Relaxed surfaces of HfPbO4 (P21212)

Miller indices refer to the conventional cell with roughly a = 4.9 Å, b = 5.4 Å, c = 5.9 Å. A slab's termination, or an adsorbate's site, needn't be the most stable one. Unless it was free, the lattice is the bulk crystal's, which may come from another functional.

A (001) slab with H added as an adsorbate (1 H, 4 Hf, 16 O and 4 Pb atoms, net moment 1 μB), relaxed in r2SCAN with the first 15 atoms held:
25
Lattice="5.0119 0 0 0 5.2799 0 0 0 25.9085" pbc="T T F"
Pb 2.506 0 6.441
O 1.489 1.677 6.54
O 3.523 3.603 6.54
O 3.724 0.99 7.977
O 1.288 4.29 7.977
Hf 2.506 2.64 8.277
Hf 0 0 9.174
O 1.173 1.693 9.512
O 3.839 3.587 9.512
O 3.897 0.88 10.814
O 1.115 4.4 10.814
Pb 0 2.64 11.238
Pb 2.506 0 12.17
O 1.391 1.76 12.595
O 3.621 3.52 12.595
O 3.71 1.016 13.709
O 1.407 4.347 13.906
Hf 2.601 2.641 14.301
Hf 0.038 0.115 14.948
O 1.047 1.872 15.421
O 3.83 3.819 15.429
O 3.545 1.315 16.243
H 2.864 0.784 16.685
O 0.905 4.906 16.827
Pb 4.989 2.885 17.091

A (001) slab (4 Hf, 16 O and 4 Pb atoms), relaxed in r2SCAN with the first 15 atoms held:
24
Lattice="5.0119 0 0 0 5.2799 0 0 0 25.9085" pbc="T T F"
Pb 2.506 0 6.441
O 1.489 1.677 6.54
O 3.523 3.603 6.54
O 3.724 0.99 7.977
O 1.288 4.29 7.977
Hf 2.506 2.64 8.277
Hf 0 0 9.174
O 1.173 1.693 9.512
O 3.839 3.587 9.512
O 3.897 0.88 10.814
O 1.115 4.4 10.814
Pb 0 2.64 11.238
Pb 2.506 0 12.17
O 1.391 1.76 12.595
O 3.621 3.52 12.595
O 3.678 0.947 13.896
O 1.333 4.334 13.897
Hf 2.505 2.64 14.234
Hf 5.01 0.001 15.131
O 1.22 1.651 15.432
O 3.794 3.629 15.431
O 3.991 0.966 16.865
O 1.012 4.32 16.868
Pb 0.001 2.64 16.966

A (001) slab (4 Hf, 16 O and 4 Pb atoms), relaxed in HSE06+D4 with the first 15 atoms held:
24
Lattice="5.0119 0 0 0 5.2799 0 0 0 25.9085" pbc="T T F"
Pb 2.506 0 6.441
O 1.489 1.677 6.54
O 3.523 3.603 6.54
O 3.724 0.99 7.977
O 1.288 4.29 7.977
Hf 2.506 2.64 8.277
Hf 0 0 9.174
O 1.173 1.693 9.512
O 3.839 3.587 9.512
O 3.897 0.88 10.814
O 1.115 4.4 10.814
Pb 0 2.64 11.238
Pb 2.506 0 12.17
O 1.391 1.76 12.595
O 3.621 3.52 12.595
O 3.672 0.94 13.871
O 1.34 4.34 13.871
Hf 2.506 2.64 14.21
Hf 0 0 15.104
O 1.214 1.651 15.399
O 3.798 3.629 15.399
O 4.009 0.975 16.837
O 1.003 4.305 16.837
Pb 0 2.64 16.912

A (001) slab with H added as an adsorbate (1 H, 4 Hf, 16 O and 4 Pb atoms, net moment 1 μB), relaxed in HSE06+D4 with the first 15 atoms held:
25
Lattice="5.0119 0 0 0 5.2799 0 0 0 25.9085" pbc="T T F"
Pb 2.506 0 6.441
O 1.489 1.677 6.54
O 3.523 3.603 6.54
O 3.724 0.99 7.977
O 1.288 4.29 7.977
Hf 2.506 2.64 8.277
Hf 0 0 9.174
O 1.173 1.693 9.512
O 3.839 3.587 9.512
O 3.897 0.88 10.814
O 1.115 4.4 10.814
Pb 0 2.64 11.238
Pb 2.506 0 12.17
O 1.391 1.76 12.595
O 3.621 3.52 12.595
O 3.704 1.011 13.679
O 1.412 4.355 13.884
Hf 2.598 2.638 14.278
Hf 0.03 0.12 14.91
O 1.051 1.861 15.398
O 3.838 3.819 15.4
O 3.559 1.313 16.214
H 2.886 0.784 16.659
O 0.912 4.9 16.804
Pb 4.986 2.87 17.043
